Relaxed structures from a DFT study of Zn at the Σ5 (310)[001] symmetric tilt grain boundary in fcc Rh

They can include metastable forms and reference structures, such as a clean host or a free molecule. Learned potentials proposed many of the starting structures, and made any amorphous part.

A periodic cell (Rh151Zn), relaxed in r2SCAN with the first 24 atoms held:
152
Lattice="7.6012 6.0093 0 -7.6012 6.0093 0 0 0 23.541" pbc="T T T"
Rh -1.9 2.79 0.584
Rh 1.9 2.79 0.584
Rh -1.9 8.799 0.584
Rh 1.9 8.799 0.584
Rh 0 0.885 0.99
Rh -3.801 6.894 0.99
Rh 0 6.894 0.99
Rh 3.801 6.894 0.99
Rh -5.701 5.105 1.767
Rh -1.9 5.105 1.767
Rh 1.9 5.105 1.767
Rh 5.701 5.105 1.767
Rh -1.9 2.1 21.774
Rh 1.9 2.1 21.774
Rh -1.9 8.109 21.774
Rh 1.9 8.109 21.774
Rh -3.8 3.89 22.551
Rh 0 3.889 22.551
Rh 3.8 3.89 22.551
Rh 0 9.899 22.551
Rh -5.701 5.795 22.957
Rh -1.9 5.795 22.957
Rh 1.9 5.794 22.957
Rh 5.701 5.795 22.957
Rh -3.801 3.297 2.268
Rh 0 3.297 2.268
Rh 3.801 3.294 2.27
Rh 0.001 9.304 2.27
Rh -1.899 1.502 2.854
Rh -5.7 7.509 2.854
Rh -1.899 7.511 2.856
Rh 1.902 7.509 2.854
Rh -3.801 5.692 3.484
Rh -0.002 5.693 3.484
Rh 3.802 5.691 3.485
Rh -0.003 11.701 3.484
Rh -1.901 3.889 4.112
Rh 1.898 3.888 4.111
Rh -1.901 9.895 4.122
Rh 1.901 9.897 4.112
Rh 0 2.091 4.688
Rh -3.802 8.101 4.689
Rh 0.001 8.1 4.689
Rh 3.8 8.1 4.688
Rh -5.7 6.311 5.262
Rh -1.901 6.306 5.267
Rh 1.898 6.31 5.263
Rh 5.7 6.309 5.264
Rh -3.802 4.498 5.89
Rh -0.002 4.498 5.89
Rh 3.79 4.5 5.894
Rh 0.007 10.509 5.892
Rh -1.903 2.689 6.509
Rh 1.899 2.682 6.513
Rh -1.903 8.701 6.505
Rh 1.896 8.692 6.513
Rh -0.002 0.898 7.084
Rh -3.8 6.902 7.098
Rh -0.008 6.902 7.098
Rh 3.795 6.907 7.084
Rh -5.702 5.109 7.66
Rh -1.903 5.109 7.681
Rh 1.895 5.109 7.66
Rh 5.697 5.113 7.665
Rh -3.8 3.307 8.296
Rh -0.006 3.307 8.296
Rh 3.798 3.297 8.293
Rh -0.005 9.307 8.293
Rh -5.701 7.499 8.925
Rh -1.905 7.498 8.906
Rh 1.89 7.499 8.926
Rh 5.696 7.487 8.914
Rh -3.808 5.686 9.524
Rh -0.001 5.685 9.525
Rh 3.799 5.7 9.498
Rh -0.006 11.71 9.497
Rh -1.905 3.877 9.996
Rh 1.906 3.89 10.004
Rh -1.904 9.895 10.002
Rh 1.886 9.899 10.002
Rh 0.003 2.093 10.79
Rh -3.809 8.115 10.816
Rh 0.003 8.117 10.818
Rh 3.792 8.103 10.79
Rh -5.716 6.21 11.182
Zn -1.905 6.201 11.185
Rh 1.909 6.21 11.182
Rh 5.697 6.208 11.186
Rh -1.903 3.226 12.35
Rh 1.891 3.229 12.355
Rh -1.903 9.249 12.355
Rh 1.904 9.24 12.354
Rh -3.819 5.133 12.746
Rh 0.008 5.13 12.747
Rh 3.795 5.134 12.764
Rh -0.007 11.144 12.764
Rh -5.712 6.926 13.532
Rh -1.904 6.931 13.521
Rh 1.902 6.927 13.531
Rh 5.697 6.921 13.534
Rh -0.008 2.718 14.034
Rh -3.808 8.736 14.031
Rh 0.002 8.736 14.03
Rh 3.802 8.728 14.034
Rh -5.698 4.519 14.621
Rh -1.904 4.524 14.605
Rh 1.89 4.519 14.621
Rh 5.696 4.516 14.627
Rh -3.798 6.327 15.233
Rh -0.008 6.328 15.232
Rh -0.002 0.322 15.252
Rh 3.798 6.332 15.251
Rh -1.901 2.125 15.879
Rh 1.901 2.122 15.877
Rh -1.901 8.139 15.874
Rh 1.898 8.132 15.876
Rh 3.79 3.921 16.448
Rh 0.007 9.93 16.448
Rh -3.8 3.921 16.452
Rh -0.004 3.921 16.452
Rh -5.702 5.711 17.032
Rh -1.903 5.713 17.024
Rh 1.896 5.711 17.031
Rh 5.698 5.708 17.032
Rh -0.003 1.509 17.653
Rh -3.804 7.517 17.651
Rh -0.001 7.517 17.651
Rh 3.799 7.519 17.653
Rh -1.902 3.318 18.276
Rh 1.897 3.317 18.276
Rh -1.902 9.323 18.265
Rh 1.901 9.326 18.276
Rh -3.802 5.108 18.852
Rh -0.004 5.108 18.852
Rh 3.798 5.105 18.852
Rh -0.002 11.116 18.852
Rh -5.704 6.902 19.429
Rh -1.904 6.901 19.427
Rh 1.897 6.901 19.429
Rh 5.697 6.902 19.428
Rh -0.002 2.697 20.058
Rh -3.803 8.705 20.057
Rh -0.002 8.705 20.057
Rh 3.799 8.706 20.058
Rh -5.701 4.51 20.687
Rh -1.9 4.51 20.686
Rh 1.899 4.511 20.686
Rh 5.7 4.509 20.681
Rh -0.001 0.296 21.272
Rh -3.801 6.305 21.272
Rh 0 6.306 21.272
Rh 3.801 6.304 21.272

A periodic cell (Rh151Zn), relaxed in r2SCAN with the first 24 atoms held:
152
Lattice="7.6012 6.0093 0 -7.6012 6.0093 0 0 0 23.541" pbc="T T T"
Rh -1.9 2.79 0.584
Rh 1.9 2.79 0.584
Rh -1.9 8.799 0.584
Rh 1.9 8.799 0.584
Rh 0 0.885 0.99
Rh -3.801 6.894 0.99
Rh 0 6.894 0.99
Rh 3.801 6.894 0.99
Rh -5.701 5.105 1.767
Rh -1.9 5.105 1.767
Rh 1.9 5.105 1.767
Rh 5.701 5.105 1.767
Rh -1.9 2.1 21.774
Rh 1.9 2.1 21.774
Rh -1.9 8.109 21.774
Rh 1.9 8.109 21.774
Rh -3.8 3.89 22.551
Rh 0 3.889 22.551
Rh 3.8 3.89 22.551
Rh 0 9.899 22.551
Rh -5.701 5.795 22.957
Rh -1.9 5.795 22.957
Rh 1.9 5.794 22.957
Rh 5.701 5.795 22.957
Rh -3.799 3.295 2.267
Rh -0.001 3.295 2.268
Rh 3.801 3.297 2.268
Rh 0 9.306 2.268
Rh -5.699 7.509 2.853
Rh -1.899 7.509 2.854
Rh 1.901 7.508 2.852
Rh 5.702 7.508 2.864
Rh -3.801 5.693 3.483
Rh -0.002 5.693 3.484
Rh 3.801 5.694 3.484
Rh -0.002 11.703 3.484
Rh -1.901 3.887 4.111
Rh 1.9 3.889 4.108
Rh -1.901 9.895 4.114
Rh 1.899 9.898 4.108
Rh 0.005 2.092 4.694
Rh -3.801 8.1 4.689
Rh 0 8.1 4.689
Rh 3.795 8.101 4.695
Rh -5.702 6.303 5.264
Rh -1.901 6.311 5.266
Rh 1.899 6.303 5.264
Rh 5.7 6.31 5.262
Rh -3.8 4.498 5.885
Rh -0.003 4.499 5.885
Rh 3.799 4.494 5.891
Rh -0.003 10.503 5.892
Rh -1.903 2.691 6.517
Rh 1.887 2.682 6.497
Rh -1.903 8.702 6.525
Rh 1.909 8.691 6.496
Rh -0.004 0.892 7.09
Rh -3.803 6.906 7.086
Rh -0.006 6.907 7.086
Rh 3.797 6.901 7.09
Rh 5.697 5.109 7.644
Rh -5.703 5.107 7.662
Rh -1.903 5.107 7.665
Rh 1.895 5.108 7.662
Rh -3.806 3.296 8.292
Rh -0.002 3.297 8.292
Rh 3.78 3.292 8.296
Rh 0.014 9.304 8.298
Rh -5.696 7.501 8.923
Rh -1.905 7.486 8.915
Rh 1.886 7.502 8.924
Rh 5.697 7.474 8.934
Rh -3.808 5.699 9.505
Rh -0.001 5.699 9.506
Rh 3.782 5.711 9.494
Rh 0.012 11.72 9.495
Zn -1.906 9.89 9.931
Rh -1.905 3.885 9.997
Rh 1.902 3.893 10.004
Rh 1.892 9.902 10.005
Rh -0.015 2.09 10.803
Rh -3.804 8.094 10.809
Rh -0.001 8.091 10.807
Rh 3.813 8.098 10.802
Rh 5.697 6.118 11.176
Rh -5.699 6.215 11.193
Rh -1.905 6.202 11.181
Rh 1.892 6.214 11.193
Rh -1.903 9.289 12.303
Rh -1.905 3.237 12.354
Rh 1.887 3.232 12.357
Rh 1.906 9.242 12.357
Rh -3.804 5.133 12.764
Rh -0.009 5.134 12.764
Rh 3.773 5.135 12.767
Rh 0.014 11.143 12.767
Rh -5.705 6.925 13.539
Rh -1.905 6.939 13.52
Rh 1.895 6.925 13.539
Rh 5.697 6.927 13.517
Rh -0.008 2.719 14.038
Rh -3.797 8.735 14.015
Rh -0.011 8.736 14.016
Rh 3.801 8.728 14.038
Rh -5.701 4.515 14.626
Rh -1.904 4.521 14.624
Rh 1.892 4.515 14.627
Rh 5.697 4.517 14.617
Rh -0.007 0.319 15.248
Rh -3.799 6.335 15.246
Rh -0.008 6.335 15.246
Rh 3.802 6.328 15.248
Rh -1.902 2.124 15.877
Rh 1.903 2.126 15.876
Rh -1.902 8.136 15.872
Rh 1.896 8.135 15.876
Rh -3.802 3.919 16.456
Rh -0.003 3.919 16.456
Rh 3.8 3.92 16.451
Rh -0.003 9.929 16.451
Rh -5.702 5.71 17.03
Rh -1.904 5.71 17.031
Rh 1.896 5.71 17.03
Rh 5.697 5.71 17.029
Rh -0.001 1.508 17.651
Rh -3.802 7.519 17.652
Rh -0.004 7.519 17.652
Rh 3.796 7.518 17.651
Rh -1.901 3.316 18.277
Rh 1.9 3.317 18.276
Rh -1.901 9.327 18.275
Rh 1.898 9.327 18.276
Rh -3.803 5.108 18.854
Rh -0.002 5.107 18.854
Rh 3.797 5.108 18.853
Rh -0.002 11.117 18.852
Rh -5.704 6.902 19.428
Rh -1.904 6.902 19.428
Rh 1.895 6.902 19.428
Rh 5.697 6.902 19.426
Rh -0.001 2.696 20.058
Rh -3.802 8.706 20.058
Rh -0.002 8.706 20.058
Rh 3.798 8.706 20.058
Rh -5.701 4.51 20.687
Rh -1.9 4.511 20.686
Rh 1.9 4.51 20.687
Rh 5.701 4.511 20.686
Rh -0.001 0.296 21.271
Rh -3.801 6.306 21.273
Rh 0 6.306 21.272
Rh 3.8 6.305 21.271

A periodic cell (Rh151Zn), relaxed in r2SCAN with the first 24 atoms held:
152
Lattice="7.6012 6.0093 0 -7.6012 6.0093 0 0 0 23.541" pbc="T T T"
Rh -1.9 2.79 0.584
Rh 1.9 2.79 0.584
Rh -1.9 8.799 0.584
Rh 1.9 8.799 0.584
Rh 0 0.885 0.99
Rh -3.801 6.894 0.99
Rh 0 6.894 0.99
Rh 3.801 6.894 0.99
Rh -5.701 5.105 1.767
Rh -1.9 5.105 1.767
Rh 1.9 5.105 1.767
Rh 5.701 5.105 1.767
Rh -1.9 2.1 21.774
Rh 1.9 2.1 21.774
Rh -1.9 8.109 21.774
Rh 1.9 8.109 21.774
Rh -3.8 3.89 22.551
Rh 0 3.889 22.551
Rh 3.8 3.89 22.551
Rh 0 9.899 22.551
Rh -5.701 5.795 22.957
Rh -1.9 5.795 22.957
Rh 1.9 5.794 22.957
Rh 5.701 5.795 22.957
Rh -3.801 3.299 2.267
Rh 0 3.299 2.265
Rh 3.801 3.3 2.265
Rh 0 9.308 2.265
Rh -1.899 1.503 2.853
Rh 1.903 1.504 2.853
Rh -1.901 7.513 2.853
Rh 1.901 7.512 2.854
Rh -3.801 5.698 3.482
Rh -0.003 5.698 3.482
Rh 3.8 5.696 3.487
Rh 0 11.707 3.481
Rh -1.9 3.893 4.11
Rh 1.9 3.894 4.11
Rh -1.901 9.904 4.11
Rh 1.899 9.902 4.109
Rh 0.003 2.099 4.684
Rh -3.801 8.108 4.689
Rh -0.004 8.109 4.685
Rh 3.8 8.106 4.684
Rh -5.7 6.316 5.263
Rh -1.902 6.317 5.264
Rh 1.893 6.319 5.266
Rh 5.707 6.319 5.265
Rh -3.802 4.506 5.885
Rh 0 4.505 5.886
Rh 3.798 4.513 5.879
Rh -0.003 10.515 5.886
Rh -1.902 2.696 6.501
Rh 1.902 2.701 6.511
Rh -1.908 8.71 6.512
Rh 1.897 8.705 6.502
Rh -0.002 0.907 7.08
Rh -3.804 6.921 7.091
Rh -0.004 6.916 7.08
Rh 3.797 6.916 7.086
Rh -5.702 5.119 7.658
Rh -1.905 5.12 7.658
Rh 1.9 5.118 7.663
Rh 5.694 5.119 7.662
Rh -3.803 3.302 8.282
Rh -0.006 3.318 8.286
Rh 3.797 3.312 8.319
Rh 0 9.326 8.286
Rh -5.702 7.505 8.914
Rh -1.908 7.505 8.916
Rh 1.897 7.505 8.912
Rh 5.697 7.506 8.911
Rh -3.804 5.696 9.488
Rh -0.009 5.72 9.501
Rh 3.798 5.706 9.511
Rh 0.002 11.728 9.5
Rh -1.91 3.909 10.001
Rh 1.875 3.909 10.011
Rh -1.882 9.919 10.01
Rh 1.903 9.918 10
Rh -0.007 2.116 10.766
Rh 0.004 8.125 10.767
Rh 3.798 8.129 10.783
Zn -3.806 8.097 10.853
Rh -5.71 6.226 11.191
Rh -1.899 6.228 11.192
Rh 1.891 6.23 11.189
Rh 5.705 6.231 11.189
Rh 1.883 3.202 12.346
Rh -1.891 9.211 12.345
Rh -1.902 3.216 12.354
Rh 1.894 9.225 12.354
Rh 3.794 5.114 12.746
Rh -3.807 5.12 12.755
Rh -0.007 5.119 12.768
Rh -0.006 11.128 12.767
Rh -5.706 6.903 13.544
Rh -1.904 6.903 13.545
Rh 1.896 6.909 13.541
Rh 5.695 6.909 13.541
Rh -0.01 2.702 14.047
Rh -3.805 8.716 14.027
Rh 0.002 8.712 14.047
Rh 3.797 8.713 14.039
Rh -1.907 4.501 14.626
Rh 1.895 4.498 14.618
Rh -1.905 10.507 14.618
Rh 1.898 10.51 14.626
Rh -0.004 0.305 15.255
Rh -3.804 6.316 15.255
Rh -0.002 6.314 15.256
Rh 3.798 6.314 15.252
Rh -1.902 2.111 15.884
Rh 1.9 2.111 15.88
Rh -1.903 8.121 15.881
Rh 1.9 8.121 15.884
Rh -3.803 3.906 16.459
Rh -0.001 3.907 16.458
Rh 3.798 3.908 16.453
Rh -0.002 9.916 16.458
Rh -5.704 5.699 17.035
Rh -1.904 5.699 17.035
Rh 1.897 5.697 17.033
Rh 5.698 5.697 17.033
Rh -0.002 1.499 17.657
Rh -3.803 7.509 17.657
Rh -0.002 7.508 17.658
Rh 3.798 7.507 17.655
Rh -1.902 3.308 18.28
Rh 1.899 3.309 18.279
Rh -1.901 9.318 18.279
Rh 1.899 9.318 18.28
Rh -3.803 5.1 18.856
Rh -0.003 5.099 18.856
Rh 3.798 5.099 18.855
Rh -0.003 11.108 18.856
Rh -5.704 6.896 19.431
Rh -1.904 6.896 19.431
Rh 1.896 6.894 19.43
Rh 5.698 6.894 19.43
Rh -0.002 2.691 20.059
Rh -3.802 8.7 20.059
Rh -0.002 8.7 20.06
Rh 3.799 8.7 20.059
Rh -5.701 4.507 20.689
Rh -1.901 4.507 20.688
Rh 1.901 4.506 20.688
Rh 5.7 4.507 20.689
Rh -0.001 0.294 21.274
Rh -3.801 6.303 21.274
Rh 0 6.303 21.274
Rh 3.8 6.302 21.273

A periodic cell (Rh151Zn), relaxed in r2SCAN with the first 24 atoms held:
152
Lattice="7.6012 6.0093 0 -7.6012 6.0093 0 0 0 23.541" pbc="T T T"
Rh -1.9 2.79 0.584
Rh 1.9 2.79 0.584
Rh -1.9 8.799 0.584
Rh 1.9 8.799 0.584
Rh 0 0.885 0.99
Rh -3.801 6.894 0.99
Rh 0 6.894 0.99
Rh 3.801 6.894 0.99
Rh -5.701 5.105 1.767
Rh -1.9 5.105 1.767
Rh 1.9 5.105 1.767
Rh 5.701 5.105 1.767
Rh -1.9 2.1 21.774
Rh 1.9 2.1 21.774
Rh -1.9 8.109 21.774
Rh 1.9 8.109 21.774
Rh -3.8 3.89 22.551
Rh 0 3.889 22.551
Rh 3.8 3.89 22.551
Rh 0 9.899 22.551
Rh -5.701 5.795 22.957
Rh -1.9 5.795 22.957
Rh 1.9 5.794 22.957
Rh 5.701 5.795 22.957
Rh -3.801 3.299 2.268
Rh 0 3.3 2.268
Rh 3.8 3.302 2.265
Rh 0.001 9.311 2.265
Rh -1.899 1.504 2.853
Rh 1.903 1.505 2.85
Rh -1.9 7.513 2.855
Rh 1.9 7.514 2.851
Rh -3.802 5.697 3.484
Rh 0 5.698 3.485
Rh 3.796 5.701 3.483
Rh 0.004 11.711 3.484
Rh -1.901 3.894 4.114
Rh 1.901 3.89 4.111
Rh -1.901 9.91 4.106
Rh 1.898 9.899 4.111
Rh 0 2.098 4.685
Rh -3.802 8.107 4.688
Rh 0 8.107 4.688
Rh 3.801 8.107 4.685
Rh -5.706 6.315 5.257
Rh -1.902 6.318 5.269
Rh 1.905 6.315 5.257
Rh 5.7 6.321 5.269
Rh -3.801 4.506 5.886
Rh -0.004 4.507 5.887
Rh 3.797 4.505 5.887
Rh -0.001 10.516 5.887
Rh -1.903 2.694 6.51
Rh 1.896 2.702 6.508
Rh -1.902 8.709 6.488
Rh 1.899 8.711 6.508
Rh -0.002 0.906 7.087
Rh -3.812 6.912 7.085
Rh 0.005 6.912 7.085
Rh 3.794 6.915 7.088
Rh -5.698 5.123 7.659
Rh -1.904 5.124 7.665
Rh 1.891 5.123 7.659
Rh 5.698 5.11 7.665
Rh -3.803 3.32 8.29
Rh -0.004 3.321 8.291
Rh 3.799 3.311 8.289
Rh -0.005 9.32 8.289
Rh -5.7 7.511 8.917
Zn -1.905 7.52 8.875
Rh 1.891 7.511 8.917
Rh 5.697 7.511 8.923
Rh -3.796 5.726 9.518
Rh -0.011 5.726 9.516
Rh 3.796 5.711 9.501
Rh -0.001 11.722 9.501
Rh -1.904 3.923 10.008
Rh 1.896 3.914 10.009
Rh -1.904 9.906 10.001
Rh 1.898 9.923 10.008
Rh -0.008 2.118 10.782
Rh -3.81 8.146 10.781
Rh 0.001 8.148 10.778
Rh 3.804 8.127 10.783
Rh -5.711 6.229 11.191
Rh 1.903 6.23 11.19
Rh 5.698 6.209 11.187
Rh -1.904 6.256 11.175
Rh -1.904 3.214 12.355
Rh 1.899 3.211 12.355
Rh -1.904 9.219 12.355
Rh 1.893 9.219 12.354
Rh -3.815 5.108 12.751
Rh 0.001 5.109 12.752
Rh 3.793 5.115 12.758
Rh -0.007 11.124 12.758
Rh -5.706 6.906 13.543
Rh -1.905 6.898 13.539
Rh 1.895 6.907 13.543
Rh 5.696 6.908 13.535
Rh -0.005 2.701 14.038
Rh -3.804 8.71 14.042
Rh -0.005 8.71 14.042
Rh 3.797 8.711 14.038
Rh -1.905 4.498 14.622
Rh 1.895 4.498 14.624
Rh -1.905 10.508 14.62
Rh 1.895 10.507 14.623
Rh -0.004 0.306 15.253
Rh -3.803 6.312 15.252
Rh -0.004 6.312 15.252
Rh 3.798 6.315 15.253
Rh -1.902 2.11 15.883
Rh 1.899 2.109 15.882
Rh -1.902 8.118 15.88
Rh 1.9 8.119 15.883
Rh -3.803 3.905 16.457
Rh -0.002 3.905 16.457
Rh 3.798 3.906 16.455
Rh -0.002 9.916 16.455
Rh -5.705 5.697 17.033
Rh -1.904 5.697 17.034
Rh 1.897 5.697 17.034
Rh 5.697 5.696 17.033
Rh -0.003 1.498 17.657
Rh -3.803 7.507 17.655
Rh -0.002 7.507 17.655
Rh 3.799 7.507 17.657
Rh -1.902 3.308 18.279
Rh 1.898 3.308 18.278
Rh -1.902 9.316 18.276
Rh 1.899 9.317 18.278
Rh -3.804 5.099 18.855
Rh -0.003 5.099 18.855
Rh 3.798 5.099 18.855
Rh -0.003 11.108 18.855
Rh -5.705 6.895 19.43
Rh -1.904 6.895 19.43
Rh 1.897 6.894 19.431
Rh 5.697 6.895 19.43
Rh -0.002 2.692 20.059
Rh -3.803 8.699 20.059
Rh -0.002 8.7 20.059
Rh 3.799 8.701 20.059
Rh -5.701 4.507 20.688
Rh -1.901 4.507 20.688
Rh 1.9 4.507 20.688
Rh 5.701 4.506 20.687
Rh -0.001 0.293 21.273
Rh -3.801 6.302 21.273
Rh -0.001 6.302 21.273
Rh 3.8 6.303 21.274

A periodic cell (Rh151Zn), relaxed in r2SCAN with the first 24 atoms held:
152
Lattice="7.6012 6.0093 0 -7.6012 6.0093 0 0 0 23.541" pbc="T T T"
Rh -1.9 2.79 0.584
Rh 1.9 2.79 0.584
Rh -1.9 8.799 0.584
Rh 1.9 8.799 0.584
Rh 0 0.885 0.99
Rh -3.801 6.894 0.99
Rh 0 6.894 0.99
Rh 3.801 6.894 0.99
Rh -5.701 5.105 1.767
Rh -1.9 5.105 1.767
Rh 1.9 5.105 1.767
Rh 5.701 5.105 1.767
Rh -1.9 2.1 21.774
Rh 1.9 2.1 21.774
Rh -1.9 8.109 21.774
Rh 1.9 8.109 21.774
Rh -3.8 3.89 22.551
Rh 0 3.889 22.551
Rh 3.8 3.89 22.551
Rh 0 9.899 22.551
Rh -5.701 5.795 22.957
Rh -1.9 5.795 22.957
Rh 1.9 5.794 22.957
Rh 5.701 5.795 22.957
Rh -3.8 3.296 2.275
Rh 0.001 3.299 2.267
Rh 3.8 3.299 2.267
Rh 0 9.308 2.266
Rh -1.898 1.505 2.853
Rh 1.9 1.504 2.853
Rh -1.899 7.513 2.854
Rh 1.9 7.514 2.852
Rh -3.803 5.697 3.481
Rh 0 5.699 3.48
Rh 3.799 5.697 3.485
Rh -0.002 11.708 3.481
Rh -1.894 3.898 4.115
Rh 1.9 3.892 4.112
Rh -1.902 9.902 4.112
Rh 1.892 9.907 4.115
Rh -0.002 2.096 4.689
Rh -3.8 8.105 4.687
Rh 0.002 8.106 4.689
Rh 3.8 8.114 4.674
Rh -5.703 6.316 5.262
Rh -1.9 6.316 5.261
Rh 1.901 6.317 5.265
Rh 5.698 6.317 5.267
Rh -3.803 4.51 5.89
Rh -0.002 4.508 5.884
Rh 3.799 4.505 5.895
Rh -0.002 10.517 5.884
Rh -1.906 2.694 6.508
Rh 1.901 2.695 6.508
Rh -1.907 8.703 6.508
Rh 1.9 8.703 6.508
Rh -0.006 0.906 7.085
Rh -3.804 6.909 7.083
Rh -0.002 6.916 7.085
Rh 3.797 6.915 7.086
Rh -5.707 5.113 7.66
Rh -1.902 5.113 7.659
Rh 1.895 5.113 7.658
Rh 5.699 5.113 7.659
Rh -3.804 3.305 8.294
Rh 0 3.313 8.284
Rh 3.797 3.307 8.304
Rh -0.007 9.323 8.285
Rh 1.893 1.499 8.916
Rh -1.903 7.509 8.917
Rh 1.906 7.507 8.919
Rh 5.687 7.507 8.92
Rh -3.804 5.712 9.499
Rh 0.005 5.715 9.507
Zn 3.796 5.7 9.506
Rh -0.011 11.724 9.507
Rh -1.901 3.906 10.006
Rh 1.872 3.907 10.008
Rh -1.881 9.917 10.008
Rh 1.894 9.915 10.007
Rh -0.012 2.109 10.781
Rh -3.803 8.134 10.772
Rh 0.007 8.119 10.78
Rh 3.797 8.145 10.807
Rh -5.704 6.224 11.185
Rh -1.904 6.224 11.185
Rh 1.904 6.218 11.178
Rh 5.688 6.217 11.177
Rh -1.897 3.215 12.357
Rh 1.897 3.217 12.361
Rh -1.904 9.226 12.361
Rh 1.891 9.225 12.357
Rh -3.807 5.121 12.756
Rh -0.008 5.114 12.755
Rh 3.794 5.117 12.767
Rh -0.004 11.125 12.755
Rh -5.705 6.91 13.537
Rh -1.906 6.909 13.538
Rh 1.9 6.904 13.537
Rh 5.691 6.904 13.536
Rh -0.003 2.705 14.038
Rh -3.804 8.717 14.042
Rh -0.004 8.714 14.037
Rh 3.797 8.713 14.03
Rh -1.906 4.503 14.624
Rh 1.893 4.501 14.629
Rh -1.902 10.51 14.629
Rh 1.897 10.512 14.623
Rh -0.004 0.308 15.251
Rh -3.803 6.316 15.253
Rh -0.001 6.317 15.251
Rh 3.797 6.315 15.253
Rh -1.902 2.114 15.879
Rh 1.899 2.111 15.882
Rh -1.901 8.121 15.882
Rh 1.899 8.123 15.88
Rh -3.803 3.907 16.454
Rh -0.003 3.908 16.457
Rh 3.799 3.908 16.458
Rh -0.001 9.918 16.457
Rh -5.704 5.699 17.033
Rh -1.903 5.699 17.033
Rh 1.897 5.7 17.035
Rh 5.698 5.7 17.035
Rh -0.002 1.5 17.657
Rh -3.803 7.509 17.656
Rh -0.002 7.509 17.657
Rh 3.798 7.509 17.655
Rh -1.903 3.308 18.277
Rh 1.899 3.309 18.278
Rh -1.901 9.319 18.278
Rh 1.9 9.318 18.277
Rh -3.803 5.1 18.855
Rh -0.003 5.101 18.855
Rh 3.798 5.101 18.855
Rh -0.002 11.11 18.855
Rh -5.704 6.896 19.43
Rh -1.904 6.897 19.43
Rh 1.897 6.896 19.431
Rh 5.697 6.896 19.431
Rh -0.002 2.692 20.059
Rh -3.802 8.701 20.059
Rh -0.001 8.701 20.059
Rh 3.799 8.701 20.06
Rh -5.701 4.507 20.688
Rh -1.9 4.507 20.688
Rh 1.9 4.507 20.688
Rh 5.701 4.507 20.688
Rh 0 0.293 21.273
Rh -3.801 6.302 21.273
Rh -0.001 6.303 21.273
Rh 3.8 6.303 21.274
